Relaxed structures from a DFT study of Al(CH3)Cl2 adsorbed on Mo(321)

They can include metastable forms and reference structures, such as a clean host or a free molecule. Learned potentials proposed many of the starting structures, and made any amorphous part.

A slab (AlCCl2H3Mo66), relaxed in rev-vdW-DF2 with the first 30 atoms held:
73
Lattice="9.9571 0 0 -1.9914 11.1768 0 0 0 25" pbc="T T F"
Mo 0 0 6
Mo 7.966 1.863 6
Mo 5.974 3.726 6
Mo 3.983 5.588 6
Mo 1.991 7.451 6
Mo 0 9.314 6
Mo 2.987 0.532 6.841
Mo 0.996 2.395 6.841
Mo 8.961 4.258 6.841
Mo 6.97 6.121 6.841
Mo 4.978 7.983 6.841
Mo 2.987 9.846 6.841
Mo 5.974 1.065 7.683
Mo 3.983 2.927 7.683
Mo 1.991 4.79 7.683
Mo 0 6.653 7.683
Mo 7.966 8.516 7.683
Mo 5.974 10.379 7.683
Mo 8.961 1.597 8.525
Mo 6.97 3.46 8.525
Mo 4.978 5.322 8.525
Mo 2.987 7.185 8.525
Mo 0.996 9.048 8.525
Mo -0.996 10.911 8.525
Mo 3.983 0.266 9.366
Mo 1.991 2.129 9.366
Mo 0 3.992 9.366
Mo 7.966 5.854 9.366
Mo 5.974 7.717 9.366
Mo 3.983 9.58 9.366
Mo 6.99 0.794 10.215
Mo 4.998 2.654 10.216
Mo 3.01 4.519 10.221
Mo 1.016 6.38 10.221
Mo -0.975 8.239 10.196
Mo 6.991 10.114 10.214
Mo 0.045 1.31 11.071
Mo 8.009 3.172 11.069
Mo 6.016 5.034 11.064
Mo 4.017 6.897 11.068
Mo 2.037 8.764 11.079
Mo 0.046 10.614 11.062
Mo 3.025 1.835 11.912
Mo 1.037 3.706 11.906
Mo -0.962 5.572 11.917
Mo 6.987 7.445 11.858
Mo 5.016 9.294 11.907
Mo 3.023 11.149 11.922
Mo -0.005 7.968 12.749
Mo 7.972 9.82 12.734
Mo 7.976 0.519 12.769
Mo 5.994 2.387 12.771
Mo 4.01 4.24 12.778
Mo 2.014 6.093 12.785
Mo 0.948 1.106 13.468
Mo 8.93 2.96 13.49
Mo 6.955 4.825 13.472
Mo 5.012 6.652 13.457
Mo 3.013 8.52 13.545
Mo 0.955 10.396 13.548
Mo 3.973 1.602 14.226
Mo 1.963 3.45 14.24
Mo 6.02 9.018 14.219
Mo 4.004 10.929 14.226
Mo 0.019 5.256 14.274
Mo 7.973 7.209 14.296
Al 0.872 8.106 15.238
H 3.576 7.843 15.712
Cl 0.248 10.196 16.064
C 2.582 7.776 16.222
Cl -0.651 6.569 16.409
H 2.545 6.738 16.59
H 2.635 8.486 17.063

A slab (AlCCl2H3Mo66), relaxed in rev-vdW-DF2 with the first 30 atoms held:
73
Lattice="9.9571 0 0 -1.9914 11.1768 0 0 0 25" pbc="T T F"
Mo 0 0 6
Mo 7.966 1.863 6
Mo 5.974 3.726 6
Mo 3.983 5.588 6
Mo 1.991 7.451 6
Mo 0 9.314 6
Mo 2.987 0.532 6.841
Mo 0.996 2.395 6.841
Mo 8.961 4.258 6.841
Mo 6.97 6.121 6.841
Mo 4.978 7.983 6.841
Mo 2.987 9.846 6.841
Mo 5.974 1.065 7.683
Mo 3.983 2.927 7.683
Mo 1.991 4.79 7.683
Mo 0 6.653 7.683
Mo 7.966 8.516 7.683
Mo 5.974 10.379 7.683
Mo 8.961 1.597 8.525
Mo 6.97 3.46 8.525
Mo 4.978 5.322 8.525
Mo 2.987 7.185 8.525
Mo 0.996 9.048 8.525
Mo -0.996 10.911 8.525
Mo 3.983 0.266 9.366
Mo 1.991 2.129 9.366
Mo 0 3.992 9.366
Mo 7.966 5.854 9.366
Mo 5.974 7.717 9.366
Mo 3.983 9.58 9.366
Mo 6.985 0.786 10.209
Mo 4.997 2.655 10.216
Mo 3.007 4.527 10.213
Mo 1.017 6.385 10.215
Mo -0.977 8.25 10.22
Mo 6.993 10.101 10.222
Mo 0.04 1.292 11.061
Mo 8.014 3.166 11.074
Mo 6.015 5.033 11.064
Mo 4.023 6.899 11.068
Mo 2.038 8.76 11.067
Mo 0.044 10.625 11.074
Mo 2.996 1.872 11.861
Mo 1.029 3.705 11.908
Mo -0.96 5.57 11.895
Mo 7.006 7.428 11.912
Mo 5.022 9.29 11.894
Mo 3.009 11.175 11.916
Mo 7.954 0.518 12.756
Mo 5.953 2.387 12.758
Mo 3.985 4.232 12.772
Mo 2.018 6.097 12.768
Mo 0.037 7.963 12.771
Mo 7.998 9.809 12.817
Mo 1.058 1.06 13.513
Mo 8.906 2.963 13.473
Mo 6.924 4.8 13.476
Mo 4.952 6.684 13.49
Mo 2.993 8.545 13.482
Mo 1.013 10.393 13.457
Mo 1.98 3.447 14.243
Mo -0.052 5.306 14.214
Mo 7.951 7.121 14.238
Mo 4.007 1.64 14.3
Mo 6.024 8.977 14.327
Mo 3.978 10.886 14.264
Al 8.994 0.123 15.107
Cl 0.718 1.333 16.152
Cl 5.137 0.817 16.32
H 5.769 9.097 16.561
C 6.464 9.972 16.588
H 7.382 9.635 17.092
H 5.934 10.678 17.253

A slab (AlCCl2H3Mo66), relaxed in rev-vdW-DF2 with the first 30 atoms held:
73
Lattice="9.9571 0 0 -1.9914 11.1768 0 0 0 25" pbc="T T F"
Mo 0 0 6
Mo 7.966 1.863 6
Mo 5.974 3.726 6
Mo 3.983 5.588 6
Mo 1.991 7.451 6
Mo 0 9.314 6
Mo 2.987 0.532 6.841
Mo 0.996 2.395 6.841
Mo 8.961 4.258 6.841
Mo 6.97 6.121 6.841
Mo 4.978 7.983 6.841
Mo 2.987 9.846 6.841
Mo 5.974 1.065 7.683
Mo 3.983 2.927 7.683
Mo 1.991 4.79 7.683
Mo 0 6.653 7.683
Mo 7.966 8.516 7.683
Mo 5.974 10.379 7.683
Mo 8.961 1.597 8.525
Mo 6.97 3.46 8.525
Mo 4.978 5.322 8.525
Mo 2.987 7.185 8.525
Mo 0.996 9.048 8.525
Mo -0.996 10.911 8.525
Mo 3.983 0.266 9.366
Mo 1.991 2.129 9.366
Mo 0 3.992 9.366
Mo 7.966 5.854 9.366
Mo 5.974 7.717 9.366
Mo 3.983 9.58 9.366
Mo 6.979 0.806 10.221
Mo 4.988 2.654 10.238
Mo 3.01 4.509 10.222
Mo 1.018 6.385 10.191
Mo -0.978 8.246 10.212
Mo 6.988 10.118 10.207
Mo 0.036 1.323 11.063
Mo 7.995 3.172 11.086
Mo 6.018 5.017 11.087
Mo 4.024 6.885 11.053
Mo 2.03 8.762 11.056
Mo 0.042 10.632 11.06
Mo 3.018 1.854 11.93
Mo 1.014 3.725 11.866
Mo -0.962 5.566 11.911
Mo 7.017 7.449 11.869
Mo 5.017 9.287 11.897
Mo 3.022 11.157 11.916
Mo 1.983 6.108 12.738
Mo 0.019 7.975 12.731
Mo 7.986 0.478 12.753
Mo 5.977 2.351 12.832
Mo 3.974 4.238 12.833
Mo 7.989 9.844 12.761
Mo 0.952 1.098 13.45
Mo 8.95 2.899 13.498
Mo 6.973 4.91 13.548
Mo 4.994 6.663 13.476
Mo 2.965 8.532 13.498
Mo 0.966 10.394 13.479
Mo 0.068 5.337 14.248
Mo 7.958 7.204 14.207
Mo 5.946 9 14.223
Mo 3.951 10.831 14.242
Mo 3.929 1.475 14.316
Mo 1.965 3.454 14.322
Cl 7.014 3.061 15.173
Al 2.968 5.971 15.19
Cl 3.058 2.523 16.347
C 3.095 6.146 17.156
H 2.963 7.202 17.439
H 4.091 5.819 17.491
H 2.337 5.543 17.677

A slab (AlCCl2H3Mo66), relaxed in rev-vdW-DF2 with the first 30 atoms held:
73
Lattice="9.9571 0 0 -1.9914 11.1768 0 0 0 25" pbc="T T F"
Mo 0 0 6
Mo 7.966 1.863 6
Mo 5.974 3.726 6
Mo 3.983 5.588 6
Mo 1.991 7.451 6
Mo 0 9.314 6
Mo 2.987 0.532 6.841
Mo 0.996 2.395 6.841
Mo 8.961 4.258 6.841
Mo 6.97 6.121 6.841
Mo 4.978 7.983 6.841
Mo 2.987 9.846 6.841
Mo 5.974 1.065 7.683
Mo 3.983 2.927 7.683
Mo 1.991 4.79 7.683
Mo 0 6.653 7.683
Mo 7.966 8.516 7.683
Mo 5.974 10.379 7.683
Mo 8.961 1.597 8.525
Mo 6.97 3.46 8.525
Mo 4.978 5.322 8.525
Mo 2.987 7.185 8.525
Mo 0.996 9.048 8.525
Mo -0.996 10.911 8.525
Mo 3.983 0.266 9.366
Mo 1.991 2.129 9.366
Mo 0 3.992 9.366
Mo 7.966 5.854 9.366
Mo 5.974 7.717 9.366
Mo 3.983 9.58 9.366
Mo 6.988 0.795 10.212
Mo 4.996 2.667 10.207
Mo 2.996 4.531 10.221
Mo 1.006 6.38 10.238
Mo -0.973 8.235 10.223
Mo 6.992 10.111 10.191
Mo 0.039 1.311 11.056
Mo 8.008 3.18 11.06
Mo 6.01 5.048 11.063
Mo 4.012 6.898 11.086
Mo 2.035 8.743 11.087
Mo 0.041 10.611 11.053
Mo 3.025 1.836 11.897
Mo 1.031 3.706 11.917
Mo -0.965 5.58 11.93
Mo 6.988 7.451 11.866
Mo 5.013 9.291 11.911
Mo 3.035 11.175 11.869
Mo 7.985 0.524 12.731
Mo 7.957 9.833 12.738
Mo 5.997 2.393 12.761
Mo 4.003 4.204 12.753
Mo 1.995 6.077 12.832
Mo -0.008 7.964 12.833
Mo 6.927 4.824 13.45
Mo 0.973 1.081 13.499
Mo 8.932 2.943 13.479
Mo 4.968 6.625 13.499
Mo 2.99 8.636 13.548
Mo 1.011 10.389 13.476
Mo 3.954 1.549 14.223
Mo 1.96 3.38 14.242
Mo 6.042 9.063 14.247
Mo 3.975 10.929 14.207
Mo -0.053 5.201 14.316
Mo 7.939 7.179 14.322
Cl 3.031 6.787 15.173
Al -1.014 9.697 15.189
Cl -0.924 6.251 16.347
C -0.89 9.859 17.157
H -0.925 10.921 17.442
H 0.067 9.439 17.501
H 8.252 9.328 17.669

A slab (AlCCl2H3Mo66), relaxed in rev-vdW-DF2 with the first 30 atoms held:
73
Lattice="9.9571 0 0 -1.9914 11.1768 0 0 0 25" pbc="T T F"
Mo 0 0 6
Mo 7.966 1.863 6
Mo 5.974 3.726 6
Mo 3.983 5.588 6
Mo 1.991 7.451 6
Mo 0 9.314 6
Mo 2.987 0.532 6.841
Mo 0.996 2.395 6.841
Mo 8.961 4.258 6.841
Mo 6.97 6.121 6.841
Mo 4.978 7.983 6.841
Mo 2.987 9.846 6.841
Mo 5.974 1.065 7.683
Mo 3.983 2.927 7.683
Mo 1.991 4.79 7.683
Mo 0 6.653 7.683
Mo 7.966 8.516 7.683
Mo 5.974 10.379 7.683
Mo 8.961 1.597 8.525
Mo 6.97 3.46 8.525
Mo 4.978 5.322 8.525
Mo 2.987 7.185 8.525
Mo 0.996 9.048 8.525
Mo -0.996 10.911 8.525
Mo 3.983 0.266 9.366
Mo 1.991 2.129 9.366
Mo 0 3.992 9.366
Mo 7.966 5.854 9.366
Mo 5.974 7.717 9.366
Mo 3.983 9.58 9.366
Mo 6.993 0.793 10.221
Mo 5.002 2.651 10.211
Mo 3.004 4.516 10.187
Mo 1.017 6.387 10.217
Mo -0.978 8.245 10.216
Mo 6.99 10.104 10.219
Mo 0.041 1.31 11.066
Mo 8.001 3.176 11.071
Mo 6.022 5.041 11.07
Mo 4.031 6.893 11.063
Mo 2.036 8.762 11.072
Mo 0.042 10.625 11.073
Mo 3.021 1.846 11.906
Mo 1.01 3.719 11.856
Mo -0.954 5.566 11.909
Mo 7.007 7.415 11.927
Mo 5.016 9.281 11.915
Mo 3.028 11.159 11.91
Mo 3.974 4.246 12.695
Mo 1.992 6.1 12.738
Mo 7.994 0.518 12.778
Mo 6.002 2.376 12.779
Mo 0.006 7.977 12.773
Mo 7.982 9.84 12.773
Mo 0.988 1.103 13.484
Mo 9.001 2.922 13.472
Mo 2.938 8.555 13.468
Mo 0.961 10.412 13.492
Mo 7.006 4.791 13.553
Mo 4.932 6.665 13.561
Mo 0.06 5.292 14.217
Mo 7.988 7.201 14.232
Mo 5.956 9.047 14.225
Mo 3.959 10.904 14.24
Mo 4.016 1.579 14.273
Mo 2.046 3.463 14.294
Al 4.746 4.192 15.163
Cl 6.805 4.111 16.114
Cl 4.231 6.251 16.078
C 3.426 2.841 16.29
H 3.582 1.761 16.525
H 2.346 3.046 16.513
H 3.95 3.361 17.119
